Relaxed structures from a DFT study of an N dangling bond (backed by two Si) near the interface of Si2N2O on Si(001)

They can include metastable forms and reference structures, such as a clean host or a free molecule. Learned potentials proposed many of the starting structures, and made any amorphous part.

A reaction's end (H9N50O25Si161, charge +1), relaxed in r2SCAN:
245
Lattice="11.5491 0 0 0 11.5491 0 -0.0578 0.2343 28.0609" pbc="T T T"
O 7.372 7.452 0.102
N 11.331 0.221 0.168
N 3.512 3.325 0.361
Si 9.499 3.897 0.714
Si 6.548 11.47 0.67
Si 1.386 0.323 0.898
Si 5.114 3.69 0.916
Si 5.913 7.619 0.874
Si 1.371 7.759 0.911
Si 9.704 0.087 0.982
Si 10.48 7.799 0.993
Si 2.085 4.012 1.146
Si 1.898 9.801 2.043
Si 5.818 1.801 2.103
Si 9.62 5.86 2.076
Si 5.97 9.637 2.101
Si 9.522 2.053 2.249
Si 5.589 5.7 2.187
Si 9.756 9.667 2.253
Si 1.67 2.079 2.415
Si 1.92 5.972 2.369
Si 3.898 9.755 3.378
Si 3.807 1.914 3.485
Si 7.641 5.808 3.452
Si 7.62 1.986 3.594
Si 11.466 5.774 3.598
Si 7.785 9.619 3.577
Si 0.089 9.748 3.618
Si 11.354 2.042 3.742
Si 3.826 5.925 3.69
Si 3.819 0.044 4.886
Si 3.822 3.88 4.871
Si 7.654 3.933 4.906
Si 7.671 7.703 4.916
Si 11.52 7.767 4.916
Si 3.857 7.896 4.914
Si 7.686 11.583 4.919
Si 11.499 0.077 5.013
Si 11.459 3.948 5.05
Si 1.912 0.078 6.295
Si 5.74 0.065 6.265
Si 9.565 0.052 6.34
Si 1.911 3.903 6.269
Si 5.722 3.936 6.264
Si 9.526 3.939 6.342
Si 1.91 7.793 6.268
Si 5.754 7.807 6.304
Si 9.59 7.754 6.299
Si 1.895 2.007 7.65
Si 5.726 2.008 7.632
Si 1.915 5.838 7.608
Si 5.71 5.85 7.643
Si 9.558 2.001 7.674
Si 9.565 5.848 7.692
Si 1.877 9.705 7.656
Si 5.739 9.729 7.672
Si 9.557 9.682 7.688
Si 3.797 2.028 9.016
Si 7.632 2.015 9.023
Si 11.507 2.013 9.002
Si -0.012 5.816 8.983
Si 3.791 5.837 9.016
Si 7.626 5.847 9.029
Si 3.8 9.725 9.028
Si 11.508 9.7 9.024
Si 7.636 9.732 9.059
Si 11.526 7.734 10.329
Si 3.785 7.77 10.346
Si 3.768 0.126 10.391
Si 7.63 0.128 10.418
Si 11.502 0.105 10.367
Si 3.775 3.93 10.419
Si 7.632 3.918 10.415
Si 11.518 3.917 10.398
Si 7.616 7.777 10.363
Si 9.584 7.745 11.643
Si 9.592 0.122 11.733
Si 1.877 7.77 11.719
Si 5.688 7.751 11.709
Si 1.843 0.135 11.78
Si 5.678 0.164 11.76
Si 1.856 3.923 11.828
Si 5.695 3.917 11.782
Si 9.585 3.917 11.76
Si 1.789 9.707 13.049
Si 5.615 9.719 12.962
Si 9.586 9.672 12.957
Si 5.708 5.843 13.118
Si 1.876 5.894 13.147
Si 9.546 5.879 13.064
Si 9.639 2.009 13.17
Si 5.679 2.054 13.24
Si 1.87 2.016 13.259
Si 7.597 9.651 14.147
Si 3.716 9.721 14.349
Si 11.437 6.014 14.431
Si 11.414 9.741 14.428
Si 7.701 2.01 14.491
Si 3.82 5.821 14.524
Si 7.647 5.83 14.467
Si 3.767 2.012 14.712
Si 11.505 2.049 14.677
Si 7.424 7.856 15.631
Si 7.609 11.462 15.561
Si 3.682 7.826 15.723
Si 0.049 4.188 15.842
Si 7.802 3.942 15.898
Si 11.295 7.896 15.903
Si 3.768 11.471 15.911
Si 11.429 11.537 15.953
Si 3.822 4.019 16.1
Si 5.819 10.743 16.89
Si 1.779 7.87 17.102
Si 5.551 8.229 17.054
Si 9.158 8.35 17.061
Si 9.346 11.324 17.108
Si 5.915 3.693 17.249
Si 9.776 4.397 17.288
Si 1.834 4.644 17.343
Si 1.815 11.122 17.273
O 9.259 1.192 17.966
N 1.895 9.454 17.985
N 9.049 9.848 18.031
N 1.727 6.297 18.054
N 6.11 2.221 18.284
H 10.111 3.416 18.338
O 5.392 7.283 18.426
O 1.502 3.511 18.502
N 8.615 7.479 18.529
N 1.946 0.668 18.62
N 6.376 4.719 18.637
Si 6.172 0.515 18.735
Si 9.823 6.341 18.764
Si 1.754 2.213 19.431
Si 5.58 6.007 19.44
Si 8.371 8.971 19.436
Si 8.869 1.502 19.496
Si 6.675 3.283 19.526
N 4.885 11.215 19.621
Si 3.339 0.345 19.72
Si 1.209 6.536 19.711
N 11.089 7.001 19.689
Si 1.671 9.456 19.69
N 7.536 0.487 19.866
O 6.86 9.378 19.909
N 3.406 2.06 19.959
N 8.267 3.043 20.015
N 4.19 5.161 20.042
O 0.076 9.627 20.014
H 8.998 5.204 20.139
O 10.161 1.185 20.42
H 8.763 5.881 20.423
N 2.134 7.918 20.353
N 2.531 10.627 20.604
Si 4.164 3.406 20.678
Si 10.88 8.386 20.742
Si 5.549 9.996 20.744
N 1.403 5.296 20.804
O 6.423 6.523 20.788
O 5.752 3.115 20.863
N 9.227 8.682 20.915
N 0.841 2.49 20.951
Si 3.062 5.462 21.28
N 4.772 8.561 21.413
Si 7.539 0.302 21.583
Si 10.878 2.06 21.597
Si 8.444 3.227 21.748
O 10.059 3.481 21.812
Si 1.394 3.885 21.813
Si 3.12 8.125 21.822
N 3.111 3.864 21.896
N 6.075 11.107 21.99
Si 5.97 7.433 22.092
H 7.698 4.382 22.223
O 0.003 8.195 22.198
Si 2.459 10.776 22.282
N 8.784 10.937 22.291
N 8.07 1.717 22.502
N 3.077 6.582 22.541
Si 8.714 9.257 22.479
O 3.656 0.195 22.666
N 7.198 8.47 22.752
O 1.111 11.409 22.851
N 2.648 9.262 22.996
Si 5.167 0.317 23.21
N 10.783 1.396 23.208
Si 9.182 0.667 23.404
N 5.203 2.028 23.387
N 0.84 4.249 23.445
N 5.418 6.357 23.438
H 6.083 2.517 23.48
H 6.811 8.818 23.63
Si 11.129 8.058 23.766
Si 0.844 1.07 23.899
O 7.979 6.048 23.855
N 10.561 6.482 23.934
N 9.758 9.101 23.914
N 2.227 2.114 23.96
Si 3.81 5.966 24.007
Si 3.902 2.594 24.309
Si 11.346 5.086 24.431
N 3.524 4.305 24.453
Si 6.556 5.942 24.6
Si 1.918 3.666 24.687
Si 2.229 9.355 24.653
Si 9.236 5.924 24.823
N 0.916 8.206 24.846
N 5.408 11.335 24.805
N 8.535 11.53 24.886
N 9.899 4.334 25.011
H 1.811 10.69 24.955
H 5.224 10.386 25.106
O 6.575 4.44 25.208
Si 9.223 10.006 25.284
N 3.244 6.779 25.42
O 0.586 0.7 25.457
O 3.484 9.292 25.748
O 6.453 7.082 25.766
N 0.695 5.522 25.878
Si 1.544 6.97 25.884
N 4.14 2.057 25.975
Si 5.424 0.947 26.07
N 6.871 1.927 26.127
O 8.091 9.163 26.102
O 8.936 6.663 26.239
N 9.801 1.716 26.301
N 1.644 3.224 26.343
O 10.432 10.471 26.276
Si 8.266 0.956 26.355
Si 9.774 3.411 26.44
Si 10.99 0.461 26.544
Si 6.885 3.596 26.59
Si 7.714 7.677 26.605
Si 3.575 7.94 26.664
Si 2.955 2.418 27.155
Si 0.807 4.405 27.266
N 8.379 3.86 27.353
N 2.011 7.665 27.398
O 5.456 11.628 27.454
O 5.789 4.212 27.565
H 10.021 8.183 27.642
N 10.795 3.962 27.693
O 4.744 8.022 27.736
O 2.417 1 27.797
N 8.15 0.27 27.993

A reaction's end (H9N50O25Si161, charge +1), relaxed in r2SCAN:
245
Lattice="11.5491 0 0 0 11.5491 0 -0.0578 0.2343 28.0609" pbc="T T T"
O 7.356 7.472 0.109
N 11.327 0.232 0.173
N 3.5 3.332 0.363
Si 9.492 3.912 0.724
Si 6.538 11.484 0.687
Si 1.384 0.329 0.899
Si 5.101 3.7 0.924
Si 5.891 7.63 0.872
Si 1.361 7.765 0.916
Si 9.702 0.096 0.993
Si 10.476 7.804 0.993
Si 2.074 4.021 1.147
Si 1.9 9.804 2.041
Si 5.818 1.812 2.108
Si 9.622 5.869 2.082
Si 5.964 9.641 2.105
Si 5.585 5.708 2.188
Si 9.528 2.062 2.252
Si 9.758 9.671 2.254
Si 1.673 2.082 2.415
Si 1.921 5.978 2.37
Si 7.644 5.811 3.447
Si 3.9 9.754 3.379
Si 3.81 1.915 3.484
Si 7.628 1.988 3.593
Si 11.473 5.771 3.6
Si 7.789 9.614 3.572
Si 0.094 9.743 3.617
Si 11.361 2.039 3.744
Si 3.827 5.925 3.692
Si 3.832 0.042 4.882
Si 3.836 3.877 4.867
Si 7.674 3.935 4.896
Si 7.685 7.699 4.913
Si 11.536 7.761 4.917
Si 3.869 7.893 4.915
Si 7.702 11.578 4.909
Si 11.514 0.071 5.011
Si 11.478 3.943 5.049
Si 5.746 3.933 6.247
Si 1.93 0.067 6.292
Si 5.761 0.056 6.252
Si 1.932 3.89 6.268
Si 9.544 3.931 6.337
Si 9.607 7.744 6.296
Si 1.928 7.781 6.27
Si 5.772 7.798 6.298
Si 9.581 11.59 6.333
Si 1.928 1.992 7.646
Si 5.766 2.005 7.604
Si 1.944 5.822 7.607
Si 5.74 5.837 7.633
Si 9.585 1.989 7.664
Si 9.591 5.835 7.688
Si 1.904 9.694 7.652
Si 5.767 9.72 7.66
Si 9.58 9.671 7.682
Si -0.013 1.994 8.99
Si 3.853 2.017 8.987
Si 7.66 2 9.009
Si 0.017 5.795 8.976
Si 3.828 5.812 9.008
Si 7.653 5.828 9.023
Si -0.014 9.685 9.015
Si 3.835 9.709 9.015
Si 7.662 9.716 9.051
Si 0.012 7.715 10.315
Si 3.832 7.748 10.325
Si -0.009 0.087 10.357
Si 3.845 0.121 10.359
Si 7.665 0.113 10.403
Si 0.002 3.892 10.389
Si 3.825 3.898 10.408
Si 7.667 3.896 10.406
Si 7.649 7.758 10.354
Si 9.62 7.722 11.627
Si 9.622 0.103 11.717
Si 1.923 0.156 11.716
Si 1.925 7.75 11.687
Si 5.726 7.717 11.703
Si 5.733 0.121 11.768
Si 1.902 3.89 11.804
Si 5.74 3.873 11.784
Si 9.62 3.886 11.752
Si 1.919 9.733 12.946
Si 9.637 9.651 12.932
Si 9.585 5.851 13.046
Si 5.7 9.668 12.981
Si 5.754 5.806 13.108
Si 1.93 5.861 13.104
Si 5.728 2.005 13.25
Si 9.666 1.977 13.169
Si 1.899 1.991 13.251
Si 7.68 9.541 14.187
Si 3.782 9.685 14.34
Si 0.011 9.822 14.264
Si 11.501 5.978 14.377
Si 7.743 1.936 14.519
Si 3.857 5.782 14.501
Si 7.688 5.757 14.456
Si -0.022 2.038 14.679
Si 3.796 1.981 14.7
Si 0.001 7.989 15.643
Si 7.671 11.364 15.58
Si 7.624 7.737 15.702
Si 3.77 7.779 15.718
Si 0.011 4.182 15.843
Si 7.833 3.88 15.904
Si 3.793 11.44 15.902
Si 11.455 11.493 15.923
Si 3.809 3.993 16.086
Si 9.582 8.197 16.879
Si 5.849 10.699 16.871
Si 5.669 8.183 16.998
Si 1.855 7.864 17.083
Si 9.39 11.126 17.137
Si 5.902 3.666 17.216
Si 9.753 4.4 17.322
Si 1.801 4.642 17.324
Si 1.828 11.105 17.254
O 9.294 0.994 18.001
N 1.688 6.305 18.033
N 1.911 9.445 17.982
N 9.136 9.585 18.03
N 6.09 2.186 18.266
H 10.084 3.343 18.302
Si 9.798 6.567 18.449
O 1.49 3.511 18.494
O 5.443 7.386 18.526
N 1.923 0.659 18.608
N 6.313 4.702 18.623
Si 6.162 0.487 18.716
N 8.293 7.15 19.101
Si 1.719 2.211 19.419
Si 5.519 5.975 19.444
H 6.193 8.47 19.405
Si 8.408 8.841 19.439
Si 8.856 1.42 19.488
Si 6.643 3.262 19.501
N 11.025 7.06 19.647
N 4.855 11.219 19.611
Si 3.304 0.354 19.706
Si 1.117 6.556 19.684
Si 1.664 9.458 19.684
O 6.721 9.233 19.845
N 7.515 0.395 19.872
N 3.371 2.057 19.956
N 8.23 2.97 19.968
N 4.11 5.159 19.996
H 7.983 6.688 19.951
O 0.088 9.671 20.037
N 2.106 7.914 20.345
O 10.128 1.148 20.452
N 2.539 10.625 20.611
Si 4.115 3.415 20.661
Si 10.861 8.415 20.728
O 5.708 3.129 20.839
N 1.337 5.315 20.786
O 6.277 6.5 20.845
Si 5.404 10.074 20.824
N 0.808 2.487 20.937
N 9.23 8.83 20.939
Si 2.995 5.478 21.248
N 4.713 8.6 21.449
Si 7.507 0.339 21.603
Si 10.847 2.061 21.593
Si 8.432 3.259 21.679
O 10.042 3.49 21.77
Si 1.338 3.9 21.79
Si 3.049 8.128 21.826
N 3.059 3.882 21.871
N 6.035 11.141 22.009
H 7.693 4.443 22.099
Si 5.904 7.454 22.142
O -0.031 8.203 22.195
Si 2.413 10.784 22.288
N 8.718 10.985 22.355
N 8.033 1.773 22.495
N 3.052 6.582 22.526
Si 8.691 9.307 22.502
N 7.16 8.505 22.735
O 3.624 11.721 22.712
O 1.071 11.442 22.836
N 2.576 9.265 22.997
Si 5.129 0.338 23.248
N 10.748 1.431 23.221
Si 9.138 0.726 23.431
N 5.164 2.045 23.386
N 0.801 4.257 23.433
H 6.046 2.537 23.455
N 5.377 6.394 23.477
H 6.771 8.874 23.607
Si 11.094 8.072 23.761
Si 0.811 1.095 23.9
O 7.938 6.071 23.86
N 10.525 6.496 23.932
N 9.73 9.126 23.924
N 2.2 2.13 23.961
Si 3.769 5.977 24.008
Si 3.869 2.612 24.316
N 3.49 4.32 24.445
Si 11.31 5.098 24.421
Si 6.525 5.968 24.625
Si 1.882 3.685 24.681
Si 2.182 9.365 24.659
Si 9.202 5.941 24.82
N 5.399 11.355 24.831
N 0.872 8.216 24.855
H 1.765 10.704 24.949
N 8.512 11.568 24.914
N 9.863 4.351 25.01
H 5.195 10.412 25.137
O 6.549 4.463 25.223
Si 9.201 10.039 25.296
N 3.207 6.796 25.414
O 0.563 0.72 25.457
O 3.445 9.307 25.746
O 6.431 7.112 25.783
N 0.677 5.523 25.863
Si 1.51 6.98 25.884
N 4.123 2.077 25.977
Si 5.411 0.973 26.092
N 6.855 1.953 26.148
O 8.073 9.19 26.114
O 8.913 6.684 26.237
N 9.788 1.741 26.322
N 1.628 3.235 26.342
O 10.415 10.494 26.284
Si 8.251 0.983 26.384
Si 9.754 3.436 26.447
Si 10.975 0.484 26.553
Si 6.869 3.622 26.604
Si 7.699 7.703 26.614
Si 3.546 7.952 26.662
Si 2.937 2.431 27.156
Si 0.793 4.418 27.265
N 8.363 3.885 27.366
N 1.985 7.669 27.397
O 5.441 11.652 27.472
O 5.771 4.24 27.574
H 10.019 8.181 27.64
N 10.781 3.99 27.692
O 4.717 8.033 27.734
O 2.406 1.007 27.79
N 8.139 0.287 28.011

A reaction's end (H9N50O25Si161, charge +1), relaxed in r2SCAN:
245
Lattice="11.5491 0 0 0 11.5491 0 -0.0578 0.2343 28.0609" pbc="T T T"
O 7.371 7.454 0.1
N 11.335 0.218 0.168
N 3.514 3.324 0.364
Si 9.501 3.895 0.714
Si 6.55 11.469 0.668
Si 1.389 0.321 0.897
Si 5.117 3.69 0.916
Si 5.911 7.621 0.868
Si 1.372 7.757 0.907
Si 9.707 0.085 0.981
Si 10.481 7.797 0.989
Si 2.087 4.011 1.146
Si 1.899 9.798 2.041
Si 5.82 1.799 2.101
Si 9.62 5.859 2.073
Si 5.97 9.636 2.099
Si 9.524 2.051 2.248
Si 5.588 5.701 2.183
Si 9.757 9.664 2.25
Si 1.671 2.076 2.414
Si 1.92 5.971 2.367
Si 7.641 5.806 3.448
Si 3.899 9.751 3.374
Si 3.808 1.911 3.482
Si 7.622 1.983 3.592
Si 11.466 5.771 3.595
Si 7.786 9.615 3.574
Si 0.089 9.743 3.615
Si 11.355 2.039 3.74
Si 3.826 5.923 3.687
Si 3.819 0.04 4.882
Si 3.822 3.876 4.867
Si 7.654 3.93 4.903
Si 7.671 7.699 4.913
Si 11.52 7.763 4.914
Si 3.857 7.893 4.91
Si 7.686 11.578 4.916
Si 11.498 0.072 5.01
Si 11.459 3.945 5.047
Si 1.912 0.072 6.29
Si 5.74 0.06 6.26
Si 1.912 3.898 6.264
Si 5.721 3.93 6.26
Si 9.525 3.934 6.339
Si 9.59 7.749 6.297
Si 1.91 7.787 6.264
Si 5.754 7.803 6.299
Si 9.565 11.596 6.337
Si 1.895 2.001 7.643
Si 5.724 2.002 7.627
Si 1.916 5.833 7.604
Si 5.708 5.845 7.638
Si 9.556 1.996 7.67
Si 9.564 5.842 7.689
Si 1.877 9.7 7.65
Si 5.737 9.724 7.667
Si 9.556 9.676 7.685
Si 3.796 2.021 9.012
Si 7.628 2.008 9.018
Si 11.509 2.006 8.993
Si -0.012 5.809 8.977
Si 3.79 5.831 9.013
Si 7.623 5.841 9.024
Si 3.799 9.718 9.023
Si 11.509 9.693 9.018
Si 7.634 9.726 9.054
Si 11.526 7.727 10.324
Si 3.784 7.764 10.342
Si 3.766 0.117 10.387
Si 7.626 0.121 10.413
Si 11.504 0.099 10.359
Si 3.773 3.922 10.414
Si 7.624 3.912 10.408
Si 11.52 3.908 10.389
Si 7.612 7.771 10.358
Si 9.582 7.739 11.632
Si 9.593 0.117 11.721
Si 9.583 3.905 11.742
Si 5.685 7.746 11.707
Si 1.876 7.762 11.715
Si 1.841 0.124 11.777
Si 5.675 0.158 11.758
Si 1.855 3.913 11.824
Si 5.689 3.909 11.782
Si 9.585 9.668 12.943
Si 9.544 5.865 13.042
Si 1.786 9.694 13.049
Si 5.611 9.713 12.961
Si 5.698 5.838 13.116
Si 1.877 5.884 13.142
Si 5.673 2.045 13.241
Si 9.635 2.002 13.156
Si 1.873 2.003 13.255
Si 7.6 9.657 14.136
Si 7.65 5.81 14.444
Si 11.43 5.995 14.412
Si 3.711 9.713 14.351
Si 11.403 9.731 14.424
Si 7.701 2.001 14.483
Si 3.813 5.816 14.533
Si 3.763 2 14.721
Si 11.501 2.039 14.658
Si 7.434 7.841 15.588
Si 7.608 11.459 15.564
Si 3.674 7.825 15.73
Si 0.055 4.171 15.823
Si 7.801 3.934 15.885
Si 11.277 7.867 15.889
Si 3.761 11.454 15.923
Si 11.417 11.537 15.937
Si 3.825 4.01 16.109
Si 5.826 10.725 16.891
Si 5.582 8.194 17.016
Si 1.748 7.874 17.097
Si 9.129 8.344 17.056
Si 9.346 11.313 17.108
Si 5.926 3.673 17.252
Si 9.781 4.384 17.258
Si 1.828 4.645 17.339
Si 1.784 11.128 17.272
O 9.285 1.178 17.969
N 1.784 9.461 17.972
N 9.039 9.831 18.029
N 1.708 6.301 18.053
N 6.133 2.197 18.271
O 5.505 7.186 18.342
H 10.108 3.452 18.351
O 1.476 3.518 18.495
N 8.602 7.457 18.54
N 1.934 0.678 18.613
N 6.4 4.679 18.638
Si 9.898 6.398 18.626
Si 6.185 0.504 18.741
H 4.094 9.284 18.665
H 4.105 8.649 19.047
Si 1.746 2.223 19.425
Si 5.626 5.975 19.432
Si 8.357 8.957 19.444
Si 8.892 1.489 19.5
Si 6.7 3.252 19.522
Si 3.337 0.364 19.716
Si 1.209 6.534 19.719
N 11.074 6.979 19.7
Si 1.633 9.466 19.69
N 4.896 11.264 19.657
N 7.558 0.472 19.866
N 3.402 2.079 19.934
O 6.84 9.373 19.896
N 8.293 3.03 20.003
N 4.212 5.159 20.033
O 0.046 9.621 20.038
O 10.185 1.179 20.424
N 2.12 7.927 20.352
N 2.519 10.635 20.587
Si 4.177 3.406 20.666
N 1.423 5.294 20.801
O 6.424 6.532 20.783
Si 10.854 8.37 20.754
Si 5.552 10.009 20.757
O 5.761 3.089 20.851
N 9.209 8.689 20.92
N 0.856 2.492 20.955
Si 3.084 5.462 21.273
N 4.77 8.572 21.428
Si 7.554 0.314 21.586
Si 10.89 2.066 21.601
Si 8.47 3.253 21.725
O 10.084 3.49 21.807
Si 1.411 3.885 21.815
Si 3.115 8.129 21.823
N 3.132 3.866 21.893
N 6.094 11.113 22
Si 5.973 7.434 22.09
H 7.718 4.408 22.187
O -0.008 8.171 22.199
Si 2.458 10.782 22.269
N 8.794 10.946 22.299
N 8.09 1.737 22.492
N 3.084 6.585 22.534
Si 8.709 9.266 22.485
O 3.667 0.191 22.644
N 7.192 8.48 22.756
O 1.119 11.422 22.847
N 2.633 9.268 22.988
Si 5.171 0.32 23.209
N 10.793 1.406 23.215
Si 9.189 0.682 23.406
N 5.209 2.03 23.391
N 0.852 4.254 23.445
N 5.422 6.356 23.435
H 6.09 2.522 23.462
H 6.788 8.846 23.619
Si 11.124 8.053 23.77
Si 0.852 1.077 23.902
O 7.981 6.048 23.858
N 10.561 6.478 23.943
N 9.758 9.101 23.914
N 2.237 2.118 23.962
Si 3.815 5.969 24.004
Si 3.911 2.6 24.311
Si 11.348 5.083 24.431
N 3.531 4.31 24.456
Si 6.559 5.943 24.599
Si 2.221 9.357 24.648
Si 1.926 3.671 24.69
Si 9.236 5.919 24.827
N 0.915 8.203 24.844
N 5.399 11.336 24.805
N 8.538 11.535 24.886
N 9.902 4.329 25.012
H 1.797 10.69 24.953
H 5.206 10.389 25.106
O 6.577 4.441 25.21
Si 9.225 10.01 25.283
N 3.246 6.783 25.415
O 0.593 0.706 25.46
O 3.478 9.296 25.741
O 6.454 7.084 25.765
N 0.701 5.519 25.878
Si 1.545 6.969 25.881
N 4.145 2.062 25.978
Si 5.426 0.948 26.069
N 6.873 1.927 26.129
O 8.096 9.164 26.104
O 8.935 6.658 26.243
N 9.805 1.714 26.305
N 1.649 3.223 26.344
O 10.438 10.472 26.273
Si 8.269 0.956 26.356
Si 9.777 3.409 26.442
Si 10.995 0.462 26.543
Si 6.888 3.596 26.589
Si 7.715 7.678 26.603
Si 3.575 7.945 26.658
Si 2.958 2.418 27.156
Si 0.81 4.404 27.267
N 8.382 3.858 27.353
N 2.013 7.665 27.395
O 5.458 11.627 27.453
O 5.793 4.212 27.567
H 10.022 8.181 27.639
N 10.798 3.961 27.694
O 4.744 8.03 27.73
O 2.422 0.999 27.798
N 8.152 0.268 27.993
